Relaxed structures from a DFT study of these cases:
- the reaction Ti(acac)2* + F* + Hacac(g) → Ti(acac)3* + HF(g) at a top Ti atom (originally bonded to 4 O and 2 F) on fluorinated anatase TiO2(101), with 10.3 F per nm²
- the reaction Ti(acac)3* + F* → Ti vacancy + TiF(acac)3(g) at a top Ti atom (originally bonded to 4 O and 2 F) on fluorinated anatase TiO2(101), with 10.3 F per nm²
- the reaction Ti* + 4 F* → Ti vacancy + TiF4(g) at a top Ti atom (originally bonded to 4 O and 2 F) on fluorinated anatase TiO2(101), with 10.3 F per nm²
- the reaction Ti* + 4 F* + 3 Hacac(g) → Ti vacancy + TiF(acac)3(g) + 3 HF(g) at a top Ti atom (originally bonded to 4 O and 2 F) on fluorinated anatase TiO2(101), with 10.3 F per nm²
- the reaction Ti(acac)2* + F* + Sn(acac)2(g) → Ti(acac)3* + SnF(acac)(g) at a top Ti atom (originally bonded to 4 O and 2 F) on fluorinated anatase TiO2(101), with 10.3 F per nm²
- the reaction Ti* + 4 F* + 3 Sn(acac)2(g) → Ti vacancy + TiF(acac)3(g) + 3 SnF(acac)(g) at a top Ti atom (originally bonded to 4 O and 2 F) on fluorinated anatase TiO2(101), with 10.3 F per nm²
- a top Ti atom (originally bonded to 4 O and 2 F) carrying 2 acac (the surface has 2 F fewer) on fluorinated anatase TiO2(101), with 10.3 F per nm²
- a top Ti atom (originally bonded to 4 O and 2 F) carrying 3 acac (the surface has 3 F fewer) on fluorinated anatase TiO2(101), with 10.3 F per nm²

They can include metastable forms and reference structures, such as a clean host or a free molecule. Learned potentials proposed many of the starting structures, and made any amorphous part.

A slab (C15F21H21O90Ti48), relaxed in r2SCAN+rVV10 with the first 42 atoms held:
195
Lattice="11.3252 0 0 0 10.2475 0 0 0 35" pbc="T T F"
F 3.767 3.546 6.002
F 7.538 3.544 6.002
F 11.314 3.545 6
F 1.879 8.669 6.002
F 5.65 8.667 6.001
F 9.429 8.669 6.001
F 3.764 1.224 7.089
F 7.542 1.224 7.09
F 11.317 1.224 7.089
F 1.877 6.347 7.089
F 5.652 6.347 7.089
F 9.429 6.348 7.089
Ti 3.766 3.128 7.697
Ti 7.542 3.128 7.697
Ti 11.317 3.127 7.695
Ti 1.878 8.25 7.697
Ti 5.652 8.25 7.696
Ti 9.428 8.251 7.696
O 1.878 3.411 7.979
O 5.653 3.412 7.981
O 9.428 3.411 7.98
O 3.765 8.535 7.982
O 7.541 8.535 7.98
O 11.316 8.536 7.98
O 3.765 4.921 8.495
O 7.541 4.921 8.493
O 11.316 4.92 8.493
O 1.878 10.044 8.495
O 5.653 10.044 8.493
O 9.428 10.045 8.494
Ti 3.766 0.142 8.724
Ti 7.541 0.141 8.724
Ti 11.317 0.142 8.724
Ti 1.879 5.265 8.725
Ti 5.654 5.265 8.725
Ti 9.43 5.266 8.725
O 3.767 1.957 9.402
O 7.542 1.957 9.403
O 11.316 1.958 9.403
O 1.879 7.081 9.402
O 5.655 7.081 9.403
O 9.43 7.081 9.403
O 1.879 4.926 10.568
O 5.654 4.926 10.567
O 9.428 4.926 10.562
O 3.767 10.047 10.57
O 7.539 10.047 10.565
O 11.315 10.045 10.567
Ti 3.772 1.677 11.265
Ti 7.534 1.681 11.264
Ti 11.319 1.682 11.267
Ti 1.883 6.793 11.267
Ti 5.653 6.786 11.268
Ti 9.425 6.817 11.277
O 1.881 2.023 11.463
O 5.653 2.023 11.466
O 9.431 2.027 11.46
O 3.766 7.149 11.466
O 7.538 7.153 11.466
O 11.319 7.151 11.461
O 3.767 3.504 12.024
O 7.542 3.506 12.027
O 11.318 3.504 12.021
O 1.88 8.625 12.034
O 5.65 8.626 12.039
O 9.429 8.629 12.034
Ti 1.884 3.85 12.225
Ti 5.651 3.859 12.248
Ti 9.428 3.871 12.172
Ti -0.001 8.98 12.203
Ti 3.768 8.98 12.224
Ti 7.531 8.986 12.222
O 0.008 0.58 12.906
O 3.764 0.585 12.913
O 7.536 0.596 12.896
O 1.882 5.705 12.913
O 5.648 5.706 12.912
O 9.432 5.714 12.9
O 1.889 3.537 14.089
O 5.643 3.55 14.103
O 9.435 3.56 14.06
O 3.759 8.675 14.108
O 7.536 8.698 14.097
O 11.319 8.665 14.095
Ti -0.001 0.288 14.777
Ti 3.783 0.288 14.782
Ti 7.524 0.298 14.77
Ti 1.888 5.38 14.785
Ti 5.658 5.375 14.803
Ti 9.411 5.43 14.795
O 9.43 0.641 14.933
O 7.536 5.781 14.949
O 1.887 0.612 14.99
O 5.653 0.647 14.963
O 3.768 5.756 14.984
O 11.319 5.758 14.973
O 7.544 2.126 15.537
O 11.324 2.116 15.487
O 9.429 7.24 15.537
O 3.763 2.109 15.559
Ti 9.42 2.493 15.605
O 1.882 7.226 15.558
O 5.648 7.237 15.551
Ti 0.003 7.579 15.69
Ti 3.774 7.579 15.741
Ti 1.881 2.438 15.764
Ti 5.648 2.463 15.837
Ti 7.524 7.601 15.751
O 1.892 4.3 16.417
O 5.688 4.329 16.447
O 9.384 4.323 16.403
O 0.009 9.453 16.443
O 7.525 9.519 16.441
O 3.814 9.461 16.457
O 9.514 2.064 17.499
O 1.837 2.114 17.631
O 5.63 2.087 17.63
O 3.764 7.295 17.626
O 11.3 7.268 17.604
O 7.532 7.356 17.583
Ti 7.546 9.019 18.224
Ti 1.889 4.028 18.276
Ti 9.327 4.138 18.298
Ti 0.004 9.106 18.268
Ti 3.798 9.134 18.282
Ti 5.775 4.158 18.359
O 11.323 4.312 18.414
O 9.438 9.467 18.431
O 7.564 3.914 18.49
O 3.747 4.328 18.468
O 1.887 9.484 18.492
O 5.695 9.471 18.591
Ti 9.432 1.097 18.949
O 1.855 5.804 19.041
O 9.459 5.779 19.049
O 3.771 0.695 19.098
O 5.613 5.803 19.099
O 11.289 0.63 19.204
O 7.597 0.769 19.177
Ti 11.253 6.091 19.155
Ti 1.903 1.008 19.293
Ti 5.71 1.06 19.282
Ti 3.811 6.097 19.252
F 9.57 2.788 19.9
F 1.869 2.915 19.929
F 5.561 2.988 19.925
F 0.055 7.983 19.913
F 3.753 8.041 19.932
F 7.787 8.235 20.142
O 11.28 5.438 21.042
F 3.669 5.699 21.014
F 1.886 0.625 21.055
F 5.65 0.844 21.063
H 7.74 2.351 21.767
H 5.897 4.071 21.926
H 2.299 4.389 22.049
Ti 7.97 8.064 21.994
C 0.577 5.592 22.127
O 9.797 7.591 22.088
H 3.266 8.98 22.058
O 8.419 10.012 22.052
H 9.433 2.145 22.161
O 6.123 8.723 22.178
O 7.155 6.354 22.258
H 0.837 3.511 22.443
H 11.242 9.863 22.435
C 8.424 2.056 22.567
C 1.376 4.44 22.634
C 10.925 7.802 22.695
C 6.032 5.994 22.793
C 0.558 6.819 22.83
C 5.108 8.24 22.771
C 8.151 0.643 22.936
C 5.811 4.529 22.914
C 3.924 9.13 22.92
H 4.228 10.175 22.909
C 5.068 6.904 23.194
H 4.828 4.306 23.32
C 11.155 9.16 23.27
H 8.312 2.729 23.413
H 6.585 4.094 23.549
H 1.361 7 23.533
H 4.147 6.521 23.608
H 1.618 4.543 23.691
H 3.363 8.884 23.822
H 0.757 9.196 23.838
H 10.318 9.476 23.893
O 7.972 8.241 23.988
C 7.682 0.317 24.218
C 7.665 9.259 24.698
H 7.453 1.123 24.899
H 6.444 8.31 26.14
C 7.319 8.964 26.124
H 8.137 8.41 26.588
H 7.112 9.865 26.695

A slab (C15F21H21O90Ti48), relaxed in r2SCAN+rVV10 with the first 42 atoms held:
195
Lattice="11.3252 0 0 0 10.2475 0 0 0 35" pbc="T T F"
F 3.767 3.546 6.002
F 7.538 3.544 6.002
F 11.314 3.545 6
F 1.879 8.669 6.002
F 5.65 8.667 6.001
F 9.429 8.669 6.001
F 3.764 1.224 7.089
F 7.542 1.224 7.09
F 11.317 1.224 7.089
F 1.877 6.347 7.089
F 5.652 6.347 7.089
F 9.429 6.348 7.089
Ti 3.766 3.128 7.697
Ti 7.542 3.128 7.697
Ti 11.317 3.127 7.695
Ti 1.878 8.25 7.697
Ti 5.652 8.25 7.696
Ti 9.428 8.251 7.696
O 1.878 3.411 7.979
O 5.653 3.412 7.981
O 9.428 3.411 7.98
O 3.765 8.535 7.982
O 7.541 8.535 7.98
O 11.316 8.536 7.98
O 3.765 4.921 8.495
O 7.541 4.921 8.493
O 11.316 4.92 8.493
O 1.878 10.044 8.495
O 5.653 10.044 8.493
O 9.428 10.045 8.494
Ti 3.766 0.142 8.724
Ti 7.541 0.141 8.724
Ti 11.317 0.142 8.724
Ti 1.879 5.265 8.725
Ti 5.654 5.265 8.725
Ti 9.43 5.266 8.725
O 3.767 1.957 9.402
O 7.542 1.957 9.403
O 11.316 1.958 9.403
O 1.879 7.081 9.402
O 5.655 7.081 9.403
O 9.43 7.081 9.403
O 1.875 4.924 10.567
O 5.658 4.926 10.565
O 9.431 4.922 10.569
O 3.765 10.048 10.563
O 7.54 10.051 10.565
O 11.314 10.05 10.573
Ti 3.771 1.687 11.264
Ti 7.546 1.685 11.266
Ti 11.31 1.677 11.264
Ti 1.875 6.803 11.265
Ti 5.658 6.796 11.266
Ti 9.424 6.792 11.27
O 1.876 2.026 11.464
O 5.655 2.026 11.465
O 9.434 2.029 11.459
O 3.764 7.15 11.459
O 11.314 7.149 11.467
O 7.542 7.15 11.469
O 3.764 3.505 12.027
O 7.548 3.507 12.034
O 11.316 3.503 12.035
O 1.874 8.627 12.023
O 5.652 8.63 12.028
O 9.43 8.625 12.034
Ti 1.876 3.852 12.211
Ti 5.658 3.856 12.23
Ti 9.432 3.863 12.236
Ti 3.766 8.978 12.198
Ti 7.542 8.991 12.218
Ti 11.311 8.976 12.222
O 3.758 0.588 12.897
O 7.567 0.606 12.899
O 11.312 0.584 12.922
O 1.87 5.712 12.905
O 5.644 5.712 12.902
O 9.435 5.701 12.911
O 9.439 3.547 14.118
O 1.873 3.551 14.092
O 5.662 3.555 14.086
O 3.748 8.675 14.08
O 7.54 8.712 14.082
O 11.324 8.67 14.109
Ti 3.784 0.311 14.763
Ti 7.554 0.309 14.777
Ti 11.307 0.283 14.783
Ti 1.873 5.412 14.768
Ti 5.659 5.395 14.778
Ti 9.413 5.387 14.803
O 5.664 0.655 14.937
O 7.533 5.763 14.944
O 1.875 0.63 14.991
O 9.44 0.653 15.004
O 11.313 5.743 14.987
O 3.76 5.775 14.951
O 3.763 2.117 15.517
O 5.645 7.239 15.545
O 9.436 7.244 15.486
O 7.557 2.128 15.573
O 11.32 2.116 15.559
O 1.862 7.233 15.555
Ti 1.878 2.456 15.721
Ti 3.769 7.592 15.681
Ti 7.541 7.594 15.72
Ti 11.298 7.561 15.733
Ti 5.662 2.458 15.785
Ti 9.437 2.492 15.8
O 1.897 4.348 16.421
O 5.637 4.325 16.414
O 3.817 9.475 16.403
O 7.541 9.507 16.426
O 9.397 4.368 16.47
O 11.299 9.422 16.456
O 7.637 7.335 17.517
O 5.622 2.125 17.591
O 1.889 2.19 17.605
O 3.708 7.323 17.584
O 9.488 2.212 17.669
O 11.226 7.236 17.664
Ti 1.892 4.065 18.244
Ti 7.562 9 18.214
Ti 3.788 9.189 18.23
Ti 5.719 4.14 18.287
Ti 11.314 9.117 18.277
Ti 9.296 4.093 18.362
O 11.303 4.498 18.434
O 1.886 9.509 18.43
O 7.546 4.074 18.469
O 3.726 4.359 18.54
O 5.689 9.46 18.511
O 9.432 9.443 18.575
O 5.612 5.898 18.779
O 3.775 0.724 19.012
O 7.564 0.771 19.033
O 11.319 0.679 19.064
O 1.906 5.87 19.126
Ti 1.885 1.029 19.22
Ti 5.712 1.037 19.221
Ti 3.886 6.218 19.158
Ti 9.411 1.043 19.264
Ti 0.06 6.128 19.295
O 9.411 5.813 19.549
F 1.727 2.942 19.858
F 5.562 2.947 19.883
F 0.247 8.026 19.931
F 3.753 8.11 19.88
F 9.554 2.967 19.955
F 7.556 7.942 19.952
F 1.925 0.693 20.984
F 5.672 0.67 20.99
F 9.401 0.739 21.03
O 4.164 5.873 21.038
Ti 8.309 6.483 20.977
O 6.925 5.133 21.071
O 0.223 5.394 21.184
H 2.486 4.193 21.644
O 9.614 7.773 21.575
H 0.105 9.696 21.81
H 6.648 2.392 22.047
H 8.208 3.213 22.12
C 6.471 4.477 22.085
H 1.391 2.953 22.204
C 0.546 4.876 22.283
C 4.382 5.791 22.283
C 1.733 3.976 22.392
O 9.08 5.474 22.411
O 7.112 7.444 22.381
C 7.188 3.235 22.493
C 9.702 8.66 22.495
C 11.059 9.231 22.722
C 5.355 4.923 22.795
H 2.457 6.51 22.876
H 3.767 7.659 22.988
H 0.422 8.415 22.962
H 5.493 9.503 22.971
C 7.333 8.485 23.074
C 3.503 6.613 23.167
C 8.599 9.062 23.238
H 2.151 4.005 23.398
C 11.115 5.08 23.47
C 9.776 5.41 23.483
H 11.055 9.965 23.525
H 7.159 3.095 23.575
C 6.147 9.098 23.75
H 5.228 4.567 23.81
H 8.71 9.899 23.911
H 3.634 6.384 24.224
H 5.594 8.333 24.297
H 0.26 4.831 24.412
H 6.431 9.905 24.422
H 8.166 4.957 24.803
C 9.036 5.616 24.769
H 8.661 6.642 24.791
H 9.667 5.444 25.638

A slab (C15F21H21O90Ti48), relaxed in r2SCAN+rVV10 with the first 42 atoms held:
195
Lattice="11.3252 0 0 0 10.2475 0 0 0 35" pbc="T T F"
F 3.767 3.546 6.002
F 7.538 3.544 6.002
F 11.314 3.545 6
F 1.879 8.669 6.002
F 5.65 8.667 6.001
F 9.429 8.669 6.001
F 3.764 1.224 7.089
F 7.542 1.224 7.09
F 11.317 1.224 7.089
F 1.877 6.347 7.089
F 5.652 6.347 7.089
F 9.429 6.348 7.089
Ti 3.766 3.128 7.697
Ti 7.542 3.128 7.697
Ti 11.317 3.127 7.695
Ti 1.878 8.25 7.697
Ti 5.652 8.25 7.696
Ti 9.428 8.251 7.696
O 1.878 3.411 7.979
O 5.653 3.412 7.981
O 9.428 3.411 7.98
O 3.765 8.535 7.982
O 7.541 8.535 7.98
O 11.316 8.536 7.98
O 3.765 4.921 8.495
O 7.541 4.921 8.493
O 11.316 4.92 8.493
O 1.878 10.044 8.495
O 5.653 10.044 8.493
O 9.428 10.045 8.494
Ti 3.766 0.142 8.724
Ti 7.541 0.141 8.724
Ti 11.317 0.142 8.724
Ti 1.879 5.265 8.725
Ti 5.654 5.265 8.725
Ti 9.43 5.266 8.725
O 3.767 1.957 9.402
O 7.542 1.957 9.403
O 11.316 1.958 9.403
O 1.879 7.081 9.402
O 5.655 7.081 9.403
O 9.43 7.081 9.403
O 1.879 4.925 10.568
O 5.655 4.926 10.567
O 9.429 4.925 10.563
O 3.767 10.048 10.568
O 7.539 10.047 10.565
O 11.314 10.046 10.567
Ti 3.772 1.677 11.265
Ti 7.536 1.682 11.265
Ti 11.319 1.682 11.267
Ti 1.882 6.792 11.267
Ti 5.652 6.788 11.269
Ti 9.424 6.816 11.277
O 1.881 2.024 11.463
O 5.653 2.024 11.466
O 9.431 2.029 11.46
O 3.765 7.147 11.465
O 11.318 7.149 11.462
O 7.538 7.152 11.466
O 3.767 3.504 12.026
O 7.543 3.506 12.03
O 11.318 3.505 12.025
O 1.879 8.625 12.03
O 5.65 8.627 12.035
O 9.428 8.628 12.033
Ti 1.884 3.851 12.227
Ti 5.651 3.861 12.243
Ti 9.429 3.873 12.176
Ti 3.766 8.979 12.222
Ti 7.53 8.985 12.221
Ti 11.323 8.98 12.202
O 0.008 0.581 12.905
O 3.762 0.583 12.91
O 7.542 0.596 12.896
O 1.879 5.705 12.914
O 5.646 5.708 12.912
O 9.428 5.714 12.902
O 1.888 3.539 14.093
O 5.646 3.552 14.101
O 9.44 3.561 14.069
O 3.759 8.67 14.101
O 7.533 8.697 14.096
O 11.318 8.667 14.091
Ti 0.001 0.289 14.775
Ti 3.78 0.285 14.78
Ti 7.53 0.297 14.768
Ti 1.886 5.38 14.787
Ti 5.657 5.378 14.803
Ti 9.408 5.43 14.798
O 9.434 0.647 14.936
O 1.885 0.614 14.99
O 5.655 0.644 14.957
O 3.766 5.752 14.984
O 7.533 5.78 14.951
O 11.316 5.755 14.975
O -0.001 2.118 15.495
O 7.549 2.126 15.533
O 9.427 7.242 15.532
O 3.762 2.108 15.553
Ti 9.423 2.496 15.616
O 1.879 7.226 15.552
O 5.647 7.237 15.554
Ti 0 7.578 15.689
Ti 3.771 7.577 15.74
Ti 1.881 2.441 15.767
Ti 5.65 2.46 15.815
Ti 7.524 7.601 15.753
O 1.882 4.306 16.427
O 5.682 4.327 16.448
O 9.373 4.33 16.417
O 0.002 9.452 16.436
O 3.809 9.452 16.443
O 7.544 9.516 16.439
O 9.519 2.082 17.519
O 1.838 2.121 17.633
O 5.644 2.073 17.601
O 3.754 7.288 17.623
O 11.296 7.266 17.598
O 7.541 7.353 17.587
Ti 7.559 9.017 18.223
Ti 1.882 4.031 18.286
Ti 9.311 4.145 18.311
Ti 0.007 9.11 18.262
Ti 3.792 9.134 18.274
Ti 5.756 4.141 18.352
O 9.446 9.466 18.45
O 7.549 3.908 18.522
O 3.737 4.326 18.489
O 11.311 4.305 18.454
O 1.885 9.495 18.467
O 5.698 9.462 18.544
Ti 9.444 1.109 18.965
O 9.452 5.791 19.047
O 3.772 0.694 19.061
O 1.853 5.8 19.066
O 5.605 5.793 19.081
O 11.296 0.637 19.207
O 7.605 0.758 19.176
Ti 5.72 1.037 19.239
Ti 11.249 6.099 19.161
Ti 1.911 1.009 19.288
Ti 3.814 6.113 19.262
F 1.867 2.908 19.937
F 5.51 2.925 19.896
F 0.11 7.995 19.888
F 3.749 8.064 19.918
F 9.522 2.76 19.961
F 7.758 8.303 20.182
F 1.932 0.609 21.048
F 5.626 0.709 21.009
F 3.718 5.771 21.045
O 11.245 5.541 21.067
H 6.863 3.769 21.647
H 5.344 4.609 21.811
H 2.28 4.478 22.044
O 7.503 6.208 22.025
O 9.914 7.818 21.999
Ti 8.052 8.046 22.013
C 0.581 5.711 22.129
H 3.731 9.833 22.332
C 6.225 4.276 22.37
O 6.171 8.445 22.43
O 8.289 9.941 22.438
H 0.804 3.631 22.461
H 11.262 10.057 22.506
H 8.523 2.291 22.639
C 1.364 4.55 22.638
C 11.02 7.971 22.658
C 0.611 6.951 22.808
C 6.899 5.483 22.894
C 5.621 9.363 23.119
C 7.63 0.464 23.231
H 5.909 3.591 23.155
H 3.795 8.281 23.155
C 4.136 9.314 23.207
C 11.241 9.3 23.295
H 1.41 7.102 23.522
C 8.32 1.746 23.565
C 6.359 0.164 23.696
H 1.627 4.659 23.688
H 0.862 9.331 23.831
H 9.289 1.525 24.018
O 8.201 7.768 24.024
H 10.412 9.535 23.965
H 3.767 9.815 24.102
H 7.735 2.372 24.234
C 6.887 5.822 24.249
H 5.836 0.899 24.291
C 7.592 6.918 24.752
H 6.39 5.158 24.941
C 7.691 7.149 26.229
H 8.743 7.149 26.521
H 7.295 8.141 26.457
H 7.154 6.398 26.804

A slab (C15F21H21O90Ti48), relaxed in r2SCAN+rVV10 with the first 42 atoms held:
195
Lattice="11.3252 0 0 0 10.2475 0 0 0 35" pbc="T T F"
F 3.767 3.546 6.002
F 7.538 3.544 6.002
F 11.314 3.545 6
F 1.879 8.669 6.002
F 5.65 8.667 6.001
F 9.429 8.669 6.001
F 3.764 1.224 7.089
F 7.542 1.224 7.09
F 11.317 1.224 7.089
F 1.877 6.347 7.089
F 5.652 6.347 7.089
F 9.429 6.348 7.089
Ti 3.766 3.128 7.697
Ti 7.542 3.128 7.697
Ti 11.317 3.127 7.695
Ti 1.878 8.25 7.697
Ti 5.652 8.25 7.696
Ti 9.428 8.251 7.696
O 1.878 3.411 7.979
O 5.653 3.412 7.981
O 9.428 3.411 7.98
O 3.765 8.535 7.982
O 7.541 8.535 7.98
O 11.316 8.536 7.98
O 3.765 4.921 8.495
O 7.541 4.921 8.493
O 11.316 4.92 8.493
O 1.878 10.044 8.495
O 5.653 10.044 8.493
O 9.428 10.045 8.494
Ti 3.766 0.142 8.724
Ti 7.541 0.141 8.724
Ti 11.317 0.142 8.724
Ti 1.879 5.265 8.725
Ti 5.654 5.265 8.725
Ti 9.43 5.266 8.725
O 3.767 1.957 9.402
O 7.542 1.957 9.403
O 11.316 1.958 9.403
O 1.879 7.081 9.402
O 5.655 7.081 9.403
O 9.43 7.081 9.403
O 1.879 4.925 10.57
O 5.657 4.925 10.569
O 9.428 4.921 10.562
O 3.766 10.05 10.569
O 11.317 10.049 10.568
O 7.536 10.051 10.567
Ti 0 1.682 11.265
Ti 3.772 1.676 11.265
Ti 7.531 1.683 11.265
Ti 1.881 6.793 11.267
Ti 5.65 6.789 11.27
Ti 9.423 6.82 11.264
O 1.882 2.024 11.464
O 5.652 2.025 11.467
O 9.432 2.033 11.455
O 3.764 7.151 11.462
O 7.537 7.152 11.47
O 11.317 7.151 11.463
O 3.767 3.503 12.031
O 7.541 3.506 12.038
O 11.32 3.504 12.028
O 1.878 8.627 12.03
O 5.65 8.628 12.034
O 9.427 8.629 12.028
Ti 1.886 3.855 12.232
Ti 5.649 3.866 12.247
Ti 9.43 3.854 12.181
Ti 3.765 8.98 12.224
Ti 7.53 8.987 12.221
Ti 11.322 8.981 12.207
O 3.763 0.585 12.914
O 7.553 0.604 12.9
O 11.321 0.588 12.909
O 1.884 5.705 12.917
O 5.629 5.707 12.913
O 9.431 5.713 12.883
O 1.886 3.54 14.1
O 5.648 3.555 14.109
O 9.448 3.56 14.084
O 3.759 8.673 14.099
O 7.53 8.71 14.092
O 11.318 8.677 14.09
Ti 9.405 5.466 14.743
Ti 0.004 0.291 14.777
Ti 3.779 0.286 14.785
Ti 7.528 0.303 14.772
Ti 1.881 5.38 14.792
Ti 5.659 5.379 14.809
O 7.529 5.804 14.907
O 1.882 0.623 14.99
O 5.658 0.652 14.96
O 9.434 0.667 14.965
O 3.764 5.73 15.008
O 11.31 5.761 14.962
O 11.319 2.119 15.532
O 1.879 7.229 15.532
O 5.641 7.239 15.542
O 9.426 7.254 15.52
O 3.763 2.113 15.558
O 7.556 2.126 15.566
Ti 9.429 2.494 15.655
Ti 0.001 7.576 15.7
Ti 3.769 7.572 15.737
Ti 7.519 7.605 15.749
Ti 1.883 2.449 15.779
Ti 5.652 2.468 15.82
O 1.828 4.312 16.442
O 9.313 4.398 16.383
O 3.805 9.443 16.438
O 7.553 9.511 16.434
O 11.315 9.45 16.431
O 5.746 4.334 16.466
O 1.856 2.123 17.634
O 5.637 2.087 17.605
O 9.526 2.224 17.621
O 0 7.258 17.59
O 3.751 7.267 17.615
O 7.524 7.342 17.569
Ti 9.297 4.262 18.2
Ti 7.555 9.013 18.223
Ti 1.874 4.036 18.305
Ti 0.009 9.109 18.256
Ti 3.787 9.108 18.275
Ti 5.797 4.112 18.373
O 3.728 4.314 18.465
O 11.248 4.29 18.532
O 5.683 9.428 18.537
O 9.446 9.436 18.492
O 1.894 9.473 18.461
O 7.586 3.894 18.656
Ti 9.427 1.094 18.999
O 9.444 5.9 18.983
O 11.318 0.635 19.118
O 3.773 0.672 19.06
O 7.574 0.726 19.062
O 1.84 5.785 19.069
O 5.606 5.768 19.088
Ti 5.704 1.011 19.226
Ti 11.231 6.115 19.191
Ti 1.902 0.997 19.271
Ti 3.816 6.087 19.253
F 1.865 2.9 19.938
F 5.465 2.895 19.895
F 0.131 8.002 19.894
F 3.74 8.034 19.917
F 7.711 8.313 20.187
F 9.478 2.21 20.424
F 1.902 0.594 21.03
F 5.686 0.676 20.996
F 3.715 5.73 21.032
O 11.19 5.577 21.089
H 6.952 3.722 21.575
H 5.413 4.536 21.718
H 2.222 4.511 22.029
O 7.506 6.182 21.994
O 9.872 7.86 21.982
Ti 8 8.033 22.016
C 0.532 5.754 22.15
C 6.287 4.208 22.29
H 3.648 9.791 22.289
O 6.103 8.371 22.414
H 0.754 3.679 22.504
O 8.188 9.903 22.52
H 11.194 10.107 22.481
C 1.325 4.597 22.65
C 10.969 8.018 22.649
H 8.47 2.204 22.835
C 6.927 5.417 22.845
C 0.556 6.993 22.823
H 3.696 8.173 22.979
H 5.964 3.505 23.055
C 4.028 9.2 23.13
C 5.514 9.267 23.099
C 7.499 0.39 23.32
C 11.189 9.353 23.273
H 1.346 7.15 23.545
C 6.215 0.063 23.728
C 8.175 1.655 23.733
H 1.622 4.719 23.69
H 0.815 9.394 23.8
H 10.364 9.585 23.948
O 8.16 7.712 24.023
H 3.626 9.626 24.049
C 6.912 5.72 24.209
H 5.662 0.771 24.328
H 9.097 1.408 24.266
H 7.546 2.277 24.365
C 7.587 6.824 24.733
H 6.44 5.023 24.886
C 7.699 7.016 26.215
H 8.754 7.059 26.49
H 7.26 7.981 26.48
H 7.208 6.224 26.776
